Relaxed surfaces of Mo2BC (Cmcm)

Miller indices refer to the conventional cell with roughly a = 3.1 Å, b = 17.4 Å, c = 3.0 Å. A slab's termination, or an adsorbate's site, needn't be the most stable one. Unless it was free, the lattice is the bulk crystal's, which may come from another functional.

A (010) slab (2 B, 2 C and 4 Mo atoms), relaxed in RPBE:
8
Lattice="3.0824 0 0 0 3.1192 0 0 0 21.2908" pbc="T T F"
C 0.771 0 7.253
Mo 2.312 1.56 7.472
Mo 0.771 0 9.393
B 2.312 1.56 10.136
B 0.771 1.56 11.155
Mo 2.312 0 11.897
Mo 0.771 1.56 13.818
C 2.312 0 14.038

A (010) slab with C added as an adsorbate (8 B, 9 C and 16 Mo atoms), relaxed in RPBE with the first 16 atoms held:
33
Lattice="0 6.2384 0 -6.1649 -3.1192 0 0 0 21.2908" pbc="T T F"
C -5.394 0 6.003
C -2.312 0 6.003
C -5.394 3.119 6.003
C -2.312 3.119 6.003
Mo -3.853 -1.56 6.222
Mo -3.853 1.56 6.222
Mo -0.771 1.56 6.222
Mo -0.771 4.679 6.222
Mo -5.394 0 8.143
Mo -2.312 0 8.143
Mo -5.394 3.119 8.143
Mo -2.312 3.119 8.143
B -3.853 -1.56 8.886
B -3.853 1.56 8.886
B -0.771 1.56 8.886
B -0.771 4.679 8.886
B -5.394 -1.551 9.898
B -5.394 1.551 9.898
B -2.312 1.56 9.923
B -2.312 4.679 9.923
Mo -3.846 0 10.637
Mo -0.777 3.119 10.637
Mo -0.729 0 10.657
Mo -3.895 3.119 10.657
Mo -5.394 -1.362 12.548
Mo -5.394 1.362 12.548
Mo -2.312 1.56 12.565
Mo -2.312 4.679 12.565
C -3.766 0 12.842
C -0.58 0 12.808
C -4.044 3.119 12.808
C -0.858 3.119 12.842
C -5.394 3.119 13.646

A (010) slab with C added as an adsorbate (8 B, 9 C and 16 Mo atoms), relaxed in RPBE with the first 16 atoms held:
33
Lattice="0 6.2384 0 -6.1649 -3.1192 0 0 0 21.2908" pbc="T T F"
C -5.394 0 6.003
C -2.312 0 6.003
C -5.394 3.119 6.003
C -2.312 3.119 6.003
Mo -3.853 -1.56 6.222
Mo -3.853 1.56 6.222
Mo -0.771 1.56 6.222
Mo -0.771 4.679 6.222
Mo -5.394 0 8.143
Mo -2.312 0 8.143
Mo -5.394 3.119 8.143
Mo -2.312 3.119 8.143
B -3.853 -1.56 8.886
B -3.853 1.56 8.886
B -0.771 1.56 8.886
B -0.771 4.679 8.886
B -5.404 -1.564 9.91
B -5.385 1.561 9.917
B -2.322 1.561 9.917
B -2.301 4.674 9.91
Mo -3.853 -0.017 10.647
Mo -0.763 0.009 10.622
Mo -0.778 3.128 10.622
Mo -3.853 3.127 10.659
Mo -5.526 -1.534 12.61
Mo -5.373 1.483 12.55
Mo -2.333 1.483 12.551
Mo -2.179 4.705 12.609
C -3.853 0.04 12.744
C -0.752 -0.025 12.793
C -0.789 3.094 12.793
C -3.852 3.059 12.904
C -3.852 4.16 13.792

A (010) slab with C added as an adsorbate (8 B, 9 C and 16 Mo atoms), relaxed in RPBE with the first 16 atoms held:
33
Lattice="0 6.2384 0 -6.1649 -3.1192 0 0 0 21.2908" pbc="T T F"
C -5.394 0 6.003
C -2.312 0 6.003
C -5.394 3.119 6.003
C -2.312 3.119 6.003
Mo -3.853 -1.56 6.222
Mo -3.853 1.56 6.222
Mo -0.771 1.56 6.222
Mo -0.771 4.679 6.222
Mo -5.394 0 8.143
Mo -2.312 0 8.143
Mo -5.394 3.119 8.143
Mo -2.312 3.119 8.143
B -3.853 -1.56 8.886
B -3.853 1.56 8.886
B -0.771 1.56 8.886
B -0.771 4.679 8.886
B -5.393 -1.558 9.91
B -5.393 1.558 9.91
B -2.313 1.558 9.91
B -2.313 4.681 9.91
Mo -0.767 0 10.63
Mo -0.774 3.119 10.63
Mo -3.853 0 10.657
Mo -3.853 3.119 10.655
Mo -5.48 -1.448 12.597
Mo -5.48 1.448 12.597
Mo -2.227 1.448 12.597
Mo -2.227 4.791 12.597
C -3.853 3.119 12.708
C -3.853 0 12.805
C -0.719 0 12.823
C -0.822 3.119 12.823
C -3.853 3.119 14.036
